Relaxed structures: GaAs0.6875Sb0.3125/Al0.1875Ga0.8125As0.625Sb0.375 on AlAs0.875Sb0.125(001)

Each layer is strained to the substrate's lattice, and an alloy is one quasirandom cell.

Bulk Al0.1875Ga0.8125As0.625Sb0.375, strained in its (001) plane (3 Al, 10 As, 13 Ga and 6 Sb atoms), relaxed in r2SCAN+rVV10:
32
Lattice="8.1006 0 0 0 8.1006 0 0 0 11.8362" pbc="T T T"
Ga 4.032 4.148 0.809
Al 4.032 7.995 0.83
Ga 0.01 4.052 0.913
Al 0.009 8.097 0.949
As 2.057 4.081 2.264
As 6.037 4.08 2.266
As 2.059 8.07 2.278
As 6.034 8.07 2.281
Ga 2.119 2.034 3.607
Ga 5.968 2.032 3.652
Ga 2.034 6.068 3.701
Ga 6.066 6.069 3.742
Sb 0.022 2.031 5.135
As 4.013 2.026 5.124
As 0.032 6.074 5.118
As 4.02 6.074 5.129
Ga 3.969 4.053 6.526
Ga 3.974 8.097 6.532
Ga 0.093 4.162 6.629
Al 0.112 7.979 6.632
As 2.066 4.087 8.07
Sb 6.047 4.092 8.088
As 2.072 8.066 8.083
Sb 6.052 8.062 8.095
Ga 2.035 2.034 9.444
Ga 6.08 2.032 9.617
Ga 2.124 6.07 9.556
Ga 5.955 6.073 9.738
Sb 0.047 2.019 11.139
Sb 4.013 2.027 11.136
Sb 0.029 6.08 11.141
As 3.997 6.081 11.154

A superlattice of the two layers (5 Al, 35 As, 43 Ga and 13 Sb atoms), relaxed in r2SCAN:
96
Lattice="8.1006 0 0 0 8.1006 0 0 0 35.3177" pbc="T T T"
Ga 0.081 8.014 0.724
Ga 3.973 8.096 0.655
Ga 4.05 4.056 0.765
Ga 8.093 4.124 0.835
As 2.04 4.07 2.219
As 6.054 4.072 2.242
As 2.046 8.082 2.169
Sb 6.058 8.084 2.213
Ga 2.024 2.007 3.597
Ga 2.053 6.096 3.643
Ga 6.074 2.106 3.711
Ga 6.044 5.999 3.759
As 0.033 2.023 5.065
As 4.014 2.023 5.071
As 0.032 6.081 5.076
As 4.013 6.079 5.154
Ga 0.007 0.005 6.517
Ga 0.093 4.049 6.454
Ga 3.949 4.017 6.501
Ga 4.042 0.035 6.559
As 2.005 0.023 7.974
As 6.096 0.038 7.973
As 2 4.022 7.961
Sb 6.092 4.034 7.989
Ga 2.021 6.057 9.33
Ga 1.951 2.038 9.432
Ga 6.074 6.19 9.445
Ga 6.177 1.935 9.546
As 0.051 2.027 11.006
Sb 4.024 2.02 11.02
Sb 0.038 6.08 10.999
Sb 4.008 6.075 11.008
Ga 0.119 0.095 12.505
Ga 0.005 3.965 12.553
Ga 3.911 8.097 12.612
Ga 4.054 4.046 12.652
Sb 6.095 0.015 14.014
As 2.003 4.029 14.033
As 6.103 4.021 14.032
As 1.985 0.023 14.089
Ga 2.021 2.047 15.511
Ga 6.115 5.983 15.503
Ga 1.985 6.055 15.461
Ga 6.075 2.103 15.557
As 4.042 2.047 16.943
As 0.004 6.054 16.947
As 4.046 6.061 16.855
As 0.004 2.044 16.955
Ga 4.04 4.088 18.323
Al 4.059 8.073 18.297
Al 8.088 8.099 18.345
Ga 0.005 4.049 18.38
As 2.042 8.08 19.709
As 2.046 4.068 19.752
As 6.051 4.068 19.77
As 6.055 8.084 19.757
Ga 2.094 2.018 21.102
Ga 5.986 2.026 21.164
Ga 2.034 6.081 21.17
Ga 6.067 6.076 21.227
As 4.007 2.02 22.619
As 0.037 6.08 22.618
As 4.018 6.08 22.625
Sb 0.023 2.025 22.67
Ga 3.973 4.052 24.038
Ga 3.978 8.098 24.054
Ga 0.095 4.17 24.153
Al 0.114 7.97 24.163
As 2.07 4.088 25.604
Sb 6.047 4.095 25.631
As 2.074 8.064 25.62
Sb 6.052 8.057 25.638
Ga 2.035 2.032 26.994
Ga 2.122 6.07 27.108
Ga 6.082 2.028 27.174
Ga 5.95 6.075 27.301
Sb 0.051 2.01 28.711
Sb 4.01 2.02 28.706
Sb 0.031 6.084 28.715
As 3.989 6.085 28.725
Ga 4.028 4.149 30.222
Ga 0.01 4.05 30.327
Al 4.018 7.992 30.263
Al 0.022 8.094 30.385
As 2.056 4.082 31.695
As 6.034 4.081 31.686
As 6.032 8.062 31.708
As 2.061 8.061 31.761
Ga 5.955 2.03 33.075
Ga 2.132 2.055 33.078
Ga 2.028 6.035 33.194
Ga 6.068 6.063 33.189
Sb 0 2.049 34.567
As 4.037 2.05 34.603
As 0.005 6.041 34.611
As 4.04 6.047 34.611
